Relaxed structures from a DFT study of H2O adsorbed on fluorinated MgO(111), with 13.1 bridging F per nm²

They can include metastable forms and reference structures, such as a clean host or a free molecule. Learned potentials proposed many of the starting structures, and made any amorphous part.

A slab (F24H2Mg36O25), relaxed in r2SCAN+rVV10 with the first 24 atoms held:
87
Lattice="10.2758 0 0 -5.1379 8.8991 0 0 0 24" pbc="T T F"
F 3.424 0.003 5
F 8.561 0.003 5
F 0.855 1.486 5
F 5.992 1.486 5
F -1.715 2.969 5
F 3.424 2.969 5
F 0.855 4.452 5
F 5.992 4.452 5
F -1.714 5.936 5
F 3.424 5.936 5
F -4.283 7.419 5
F 0.855 7.419 5
Mg -0.002 0.003 5.961
Mg 5.136 0.003 5.961
Mg 2.567 1.486 5.961
Mg 7.705 1.486 5.961
Mg -0.002 2.969 5.961
Mg 5.136 2.969 5.961
Mg -2.571 4.452 5.961
Mg 2.567 4.452 5.961
Mg -0.002 5.936 5.961
Mg 5.136 5.936 5.961
Mg -2.571 7.419 5.961
Mg 2.567 7.419 5.961
O 1.711 0.003 7.177
O 6.848 0.003 7.177
O -0.857 1.486 7.176
O 4.28 1.486 7.179
O 1.711 2.969 7.178
O 6.848 2.969 7.177
O -0.858 4.452 7.176
O 4.28 4.452 7.178
O -3.427 5.935 7.176
O 1.711 5.936 7.175
O -0.858 7.42 7.177
O 4.28 7.419 7.176
Mg 3.425 0.007 8.393
Mg 8.562 0.004 8.384
Mg 0.856 1.487 8.389
Mg 5.988 1.487 8.392
Mg -1.714 2.969 8.385
Mg 3.425 2.967 8.396
Mg 0.856 4.452 8.387
Mg 5.991 4.452 8.388
Mg -1.715 5.936 8.385
Mg 3.423 5.934 8.387
Mg -4.283 7.419 8.386
Mg 0.855 7.419 8.385
O 5.136 0.004 9.607
O 10.273 0.002 9.598
O 2.568 1.484 9.607
O 7.708 1.486 9.595
O -0.002 2.97 9.599
O 5.139 2.968 9.607
O -2.569 4.453 9.597
O 2.565 4.457 9.596
O -0.001 5.937 9.598
O 5.137 5.936 9.599
O -2.572 7.417 9.596
O 2.567 7.419 9.597
Mg 1.708 0.003 10.811
Mg -0.858 1.486 10.813
Mg 1.708 2.971 10.819
Mg 6.852 2.973 10.806
Mg -0.858 4.452 10.813
Mg 4.28 4.456 10.818
Mg -3.426 5.936 10.814
Mg 1.711 5.935 10.815
Mg -0.857 7.414 10.804
Mg 4.281 7.42 10.813
Mg 1.716 8.898 10.8
Mg 4.278 1.488 10.864
F 8.56 0.003 11.775
F 0.851 1.483 11.776
F 6.025 1.482 11.78
F -1.715 2.969 11.775
F 3.412 2.991 11.763
F 0.85 4.457 11.775
F 5.998 4.453 11.775
F -1.713 5.936 11.776
F 3.423 5.942 11.775
F -4.284 7.419 11.776
F 0.854 7.424 11.779
F -1.723 8.875 11.778
H 5.335 1.353 14.06
O 4.389 1.462 14.188
H 4.06 0.567 14.307

A slab (F24H2Mg36O25), relaxed in r2SCAN+rVV10 with the first 24 atoms held:
87
Lattice="10.2758 0 0 -5.1379 8.8991 0 0 0 24" pbc="T T F"
F 3.424 0.003 5
F 8.561 0.003 5
F 0.855 1.486 5
F 5.992 1.486 5
F -1.715 2.969 5
F 3.424 2.969 5
F 0.855 4.452 5
F 5.992 4.452 5
F -1.714 5.936 5
F 3.424 5.936 5
F -4.283 7.419 5
F 0.855 7.419 5
Mg -0.002 0.003 5.961
Mg 5.136 0.003 5.961
Mg 2.567 1.486 5.961
Mg 7.705 1.486 5.961
Mg -0.002 2.969 5.961
Mg 5.136 2.969 5.961
Mg -2.571 4.452 5.961
Mg 2.567 4.452 5.961
Mg -0.002 5.936 5.961
Mg 5.136 5.936 5.961
Mg -2.571 7.419 5.961
Mg 2.567 7.419 5.961
O 1.711 0.003 7.176
O 6.849 0.004 7.178
O -0.859 1.486 7.177
O 4.28 1.487 7.178
O 1.711 2.969 7.176
O 6.849 2.969 7.179
O -0.859 4.452 7.177
O 4.28 4.452 7.177
O -3.427 5.935 7.177
O 1.711 5.936 7.176
O -0.859 7.418 7.175
O 4.279 7.419 7.176
Mg 3.425 0.003 8.387
Mg 8.56 0.004 8.388
Mg 0.855 1.486 8.386
Mg 5.994 1.488 8.397
Mg 3.425 2.969 8.388
Mg 8.557 2.968 8.393
Mg 5.994 4.449 8.393
Mg 0.855 4.452 8.384
Mg -1.715 5.936 8.385
Mg 3.424 5.936 8.386
Mg -4.284 7.419 8.385
Mg 0.854 7.42 8.387
O -0.001 0.002 9.598
O 2.566 1.486 9.599
O 7.707 1.488 9.607
O 0.001 2.969 9.596
O 5.136 2.971 9.607
O 2.566 4.453 9.598
O 7.705 4.451 9.607
O -0.002 5.935 9.597
O 5.135 5.938 9.595
O -2.571 7.418 9.598
O 2.567 7.418 9.599
O -0.004 8.898 9.596
Mg 1.71 0.003 10.813
Mg 6.849 -0.001 10.819
Mg -0.856 1.483 10.808
Mg 4.277 1.485 10.818
Mg 1.71 2.969 10.813
Mg -0.854 4.457 10.801
Mg 4.276 4.453 10.809
Mg -3.426 5.941 10.803
Mg 1.711 5.935 10.813
Mg -0.858 7.419 10.815
Mg 4.28 7.418 10.813
Mg 6.846 2.967 10.864
F 8.566 0.002 11.775
F 0.854 1.486 11.776
F 5.98 1.465 11.763
F -1.683 2.975 11.78
F 3.42 2.973 11.776
F 0.853 4.453 11.775
F 5.982 4.481 11.777
F -1.716 5.931 11.779
F 3.423 5.936 11.776
F -4.282 7.418 11.775
F 0.853 7.412 11.775
F -1.72 8.898 11.775
H 7.87 3.181 14.088
O 6.926 3.029 14.182
H 6.549 3.91 14.252

A slab (F24H2Mg36O25), relaxed in r2SCAN+rVV10 with the first 24 atoms held:
87
Lattice="10.2758 0 0 -5.1379 8.8991 0 0 0 24" pbc="T T F"
F 3.424 0.003 5
F 8.561 0.003 5
F 0.855 1.486 5
F 5.992 1.486 5
F -1.715 2.969 5
F 3.424 2.969 5
F 0.855 4.452 5
F 5.992 4.452 5
F -1.714 5.936 5
F 3.424 5.936 5
F -4.283 7.419 5
F 0.855 7.419 5
Mg -0.002 0.003 5.961
Mg 5.136 0.003 5.961
Mg 2.567 1.486 5.961
Mg 7.705 1.486 5.961
Mg -0.002 2.969 5.961
Mg 5.136 2.969 5.961
Mg -2.571 4.452 5.961
Mg 2.567 4.452 5.961
Mg -0.002 5.936 5.961
Mg 5.136 5.936 5.961
Mg -2.571 7.419 5.961
Mg 2.567 7.419 5.961
O 1.71 0.003 7.177
O 6.849 0.002 7.178
O -0.858 1.485 7.177
O 4.28 1.486 7.176
O 1.711 2.968 7.175
O 6.848 2.969 7.176
O -0.858 4.452 7.176
O 4.28 4.453 7.178
O -3.427 5.935 7.177
O 1.711 5.936 7.178
O -0.857 7.419 7.176
O 4.28 7.419 7.179
Mg 3.424 0.002 8.385
Mg 0.855 1.486 8.385
Mg 5.992 1.486 8.386
Mg -1.715 2.97 8.384
Mg 3.423 2.97 8.387
Mg 0.856 4.453 8.387
Mg 5.991 4.453 8.388
Mg -1.714 5.936 8.386
Mg 3.425 5.938 8.396
Mg 0.856 7.418 8.388
Mg 5.989 7.418 8.393
Mg 3.425 8.898 8.393
O 5.135 0.004 9.598
O 10.273 0.002 9.607
O 2.566 1.486 9.598
O 7.704 1.488 9.596
O -0.002 2.969 9.597
O 5.136 2.968 9.599
O 2.565 4.448 9.596
O -2.569 4.451 9.598
O -0.002 5.935 9.599
O 5.138 5.936 9.606
O -2.567 7.419 9.595
O 2.568 7.421 9.608
Mg 1.715 0.006 10.804
Mg 6.845 0.003 10.808
Mg -0.856 1.492 10.8
Mg 4.28 1.485 10.813
Mg 1.711 2.969 10.815
Mg 6.849 2.969 10.813
Mg 4.28 4.449 10.818
Mg -0.859 4.453 10.812
Mg -3.425 5.933 10.81
Mg 1.708 5.934 10.819
Mg -0.859 7.418 10.813
Mg 4.28 7.415 10.864
F 3.423 0.004 11.776
F 8.551 0.033 11.782
F 0.851 1.482 11.779
F 5.993 1.486 11.776
F -1.713 2.968 11.776
F 3.422 2.963 11.775
F 0.849 4.448 11.775
F 5.997 4.451 11.776
F -1.714 5.935 11.776
F 3.411 5.914 11.763
F -4.253 7.423 11.775
F 0.852 7.422 11.776
H 3.983 8.434 14.012
O 4.252 7.525 14.166
H 5.185 7.584 14.386

A slab (F24H2Mg36O25), relaxed in r2SCAN+rVV10 with the first 24 atoms held:
87
Lattice="10.2758 0 0 -5.1379 8.8991 0 0 0 24" pbc="T T F"
F 3.424 0.003 5
F 8.561 0.003 5
F 0.855 1.486 5
F 5.992 1.486 5
F -1.715 2.969 5
F 3.424 2.969 5
F 0.855 4.452 5
F 5.992 4.452 5
F -1.714 5.936 5
F 3.424 5.936 5
F -4.283 7.419 5
F 0.855 7.419 5
Mg -0.002 0.003 5.961
Mg 5.136 0.003 5.961
Mg 2.567 1.486 5.961
Mg 7.705 1.486 5.961
Mg -0.002 2.969 5.961
Mg 5.136 2.969 5.961
Mg -2.571 4.452 5.961
Mg 2.567 4.452 5.961
Mg -0.002 5.936 5.961
Mg 5.136 5.936 5.961
Mg -2.571 7.419 5.961
Mg 2.567 7.419 5.961
O 1.71 0.003 7.177
O 6.849 0.004 7.178
O -0.858 1.486 7.178
O 4.28 1.486 7.176
O 1.71 2.969 7.177
O 6.849 2.969 7.177
O -0.858 4.452 7.177
O 4.279 4.453 7.176
O -3.427 5.936 7.175
O 1.71 5.935 7.175
O -0.858 7.419 7.176
O 4.28 7.42 7.178
Mg 3.424 0.003 8.386
Mg 8.563 0.005 8.397
Mg 0.85 1.485 8.393
Mg 5.993 1.485 8.388
Mg 3.424 2.969 8.385
Mg 8.563 2.965 8.393
Mg 0.854 4.452 8.385
Mg 5.992 4.453 8.385
Mg -1.716 5.936 8.384
Mg 3.423 5.937 8.387
Mg -4.285 7.42 8.388
Mg 0.856 7.419 8.387
O 0 0.004 9.607
O 5.135 0.003 9.599
O 2.57 1.486 9.595
O 7.705 1.489 9.607
O -0.003 2.968 9.607
O 5.135 2.97 9.598
O -2.572 4.455 9.595
O 2.566 4.452 9.598
O -0.002 5.935 9.597
O 5.136 5.935 9.599
O -2.57 7.418 9.598
O 2.564 7.415 9.596
Mg 1.713 0 10.809
Mg 6.845 0.001 10.818
Mg 4.279 1.486 10.813
Mg 1.715 2.973 10.802
Mg 6.844 2.97 10.808
Mg -0.857 4.458 10.802
Mg 4.28 4.452 10.812
Mg -3.427 5.935 10.813
Mg 1.711 5.936 10.815
Mg -0.859 7.419 10.813
Mg 4.28 7.415 10.818
Mg 9.416 1.483 10.865
F 3.423 0.003 11.776
F 0.885 1.492 11.779
F 5.989 1.49 11.775
F -1.726 2.999 11.778
F 3.422 2.97 11.775
F 0.852 4.449 11.779
F 5.992 4.452 11.775
F -1.714 5.935 11.775
F 3.422 5.929 11.775
F -4.279 7.418 11.775
F 0.849 7.415 11.775
F 3.41 8.88 11.763
O -0.829 1.563 14.174
H 0.119 1.722 14.173
H -1.218 2.442 14.157
